Relaxed surfaces of BaCaZnP2 (Cmc21)

Miller indices refer to the conventional cell with roughly a = 4.2 Å, b = 16.9 Å, c = 7.0 Å. A slab's termination, or an adsorbate's site, needn't be the most stable one. Unless it was free, the lattice is the bulk crystal's, which may come from another functional.

A (001) slab (4 Ba, 4 Ca, 8 P and 4 Zn atoms), relaxed in r2SCAN+rVV10 with the first 8 atoms held:
20
Lattice="4.2046 0 0 -2.1023 8.4123 0 0 0 28.5644" pbc="T T F"
P 0 2.63 11.963
Ba 2.102 5.012 12.338
P 0 7.504 12.284
Ca 0 0.422 13.733
Zn 0 6.923 14.831
P 2.102 5.782 15.429
P 2.102 0.909 15.75
Ba 0 3.4 15.804
Zn 0 6.786 8.628
Ba 0 3.224 8.673
P 2.102 5.632 8.849
P 2.102 0.814 8.908
Ca 2.102 8.068 10.329
Zn 2.102 1.535 11.31
Ca 2.102 7.974 17.165
Zn 2.102 1.491 18.2
P 0 2.651 18.894
Ba 2.102 4.994 19.273
P 0 7.58 19.349
Ca 0 0.501 20.592

A (010) slab (4 Ba, 4 Ca, 8 P and 4 Zn atoms), relaxed in r2SCAN+rVV10:
20
Lattice="4.2046 0 0 0 6.9314 0 0 0 31.0121" pbc="T T F"
Ba 0 0.026 8.11
P 0 3.077 8.641
Zn 2.102 2.569 9.69
P 2.102 6.828 10.353
Ca 0 4.776 10.894
Ca 0 1.402 11.683
P 2.102 3.374 12.255
Zn 2.102 5.868 12.812
P 0 6.534 13.889
Ba 0 3.443 14.719
Ba 2.102 6.908 16.293
P 2.102 3.068 17.124
Zn 0 2.402 18.201
P 0 6.84 18.757
Ca 2.102 4.867 19.329
Ca 2.102 1.31 20.118
P 0 3.362 20.659
Zn 0 6.035 21.322
P 2.102 6.543 22.371
Ba 2.102 3.491 22.902

A (001) slab (8 Ba, 8 Ca, 16 P and 8 Zn atoms), relaxed in r2SCAN+rVV10 with the first 18 atoms held:
40
Lattice="8.4092 0 0 -2.1023 8.4123 0 0 0 29.6628" pbc="T T F"
Zn 2.102 1.49 12.464
Zn 6.307 1.49 12.464
P 0 2.63 13.062
P 4.205 2.63 13.062
Ba 2.102 5.012 13.436
Ba 6.307 5.012 13.436
P 0 7.504 13.383
P 4.205 7.504 13.383
Ca 0 0.422 14.831
Ca 4.205 0.422 14.831
Zn 0 6.923 15.93
Zn 4.205 6.923 15.93
P 2.102 5.782 16.527
P 6.307 5.782 16.527
P 2.102 0.909 16.849
P 6.307 0.909 16.849
Ba 0 3.4 16.902
Ba 4.205 3.4 16.902
Ca 6.301 8.21 8.232
P 6.304 5.71 9.533
Zn 0.105 6.743 9.704
Zn 4.109 6.73 9.723
P 2.05 0.76 9.803
P 6.355 0.75 9.811
Ba 4.206 3.173 9.829
P 2.108 5.562 9.934
Ba -0.018 3.266 9.982
Ca 2.102 8.082 11.441
Ca 6.308 8.019 11.536
Ca 2.103 8.05 18.31
Ca 6.307 8.043 18.429
Zn 2.032 1.477 19.645
Zn 6.374 1.472 19.62
P -0.015 2.716 19.94
P 4.22 2.642 20.03
Ba 2.086 5.013 20.296
P 0.052 7.518 20.338
P 4.157 7.496 20.325
Ba 6.332 5.083 20.561
Ca 4.219 0.367 21.632

A (130) slab (8 Ba, 8 Ca, 16 P and 8 Zn atoms), relaxed in r2SCAN+rVV10:
40
Lattice="6.9314 0 0 0 10.514 0 0 0 28.7498" pbc="T T F"
Ca 1.239 7.781 8.089
P 6.928 5.523 8.818
Ba 0.022 2.398 8.904
Zn 2.372 5.051 8.9
P 6.661 9.73 9.235
P 3.138 2.908 9.41
Ba 3.54 10.337 9.715
P 3.407 7.061 9.753
Zn 5.867 7.533 10.036
Ca 4.862 4.732 10.762
Ca 1.306 5.437 11.472
Zn 2.479 2.605 11.769
P 6.865 3.046 12.134
Ba 0.002 10.297 12.327
P 6.443 7.16 12.616
P 3.09 0.441 12.779
Ba 3.426 7.797 13.035
P 3.4 4.514 13.242
Zn 5.893 4.994 13.618
Ca 4.854 2.185 14.126
Ca 1.388 2.859 14.623
Zn 2.427 0.051 15.132
P 6.865 0.53 15.508
Ba 6.892 7.761 15.715
P 6.556 4.604 15.971
P 2.977 8.398 16.134
Ba 3.468 5.261 16.423
P 3.399 1.999 16.616
Zn 5.945 2.439 16.981
Ca 4.772 10.121 17.278
Ca 1.396 0.312 17.988
Zn 2.401 8.026 18.714
Ba 0.074 5.222 19.035
P 6.873 8.498 18.997
P 6.604 2.137 19.339
P 3.195 5.829 19.515
Ba 3.487 2.647 19.846
Zn 5.837 10.507 19.849
P 3.462 10.036 19.932
Ca 4.705 7.778 20.66

A (011) slab (8 Ba, 8 Ca, 16 P and 8 Zn atoms), relaxed in r2SCAN+rVV10 with the first 14 atoms held:
40
Lattice="4.2046 0 0 0 18.1966 0 0 0 28.5642" pbc="T T F"
P 0 11.23 12.004
Zn 0 8.662 12.068
P 2.102 0.451 12.696
P 2.102 7.835 13.055
Ca 0 2.234 13.528
Ba 0 16.365 13.695
Ca 2.102 10.551 13.85
Zn 0 12.738 14.137
Ba 0 5.776 14.309
P 2.102 14.02 14.255
P 2.102 3.452 15.208
Zn 2.102 0.884 15.272
P 0 10.87 15.901
P 0 0.057 16.259
Ba 0 2.725 8.064
P 2.102 0.799 8.868
Zn 2.102 16.594 9.439
P 0 8.203 9.629
P 0 15.648 10.061
Ca 2.102 9.863 10.236
Ba 2.102 6.131 10.462
Ca 0 0.199 10.695
Zn 2.102 2.351 10.948
P 0 3.591 11.022
Ba 2.102 13.541 11.138
Ca 2.102 12.546 16.767
Ca 0 2.777 17.045
Ba 2.102 8.635 17.108
Zn 2.102 4.924 17.266
Ba 2.102 16.136 17.253
P 0 6.16 17.441
P 0 13.913 18.42
Zn 0 11.2 18.551
P 2.102 3.19 19.256
P 2.102 10.642 19.491
Ca 0 4.913 19.821
Zn 0 15.663 19.982
Ba 0 0.782 20.151
Ca 2.102 13.284 20.182
P 2.102 16.625 20.543
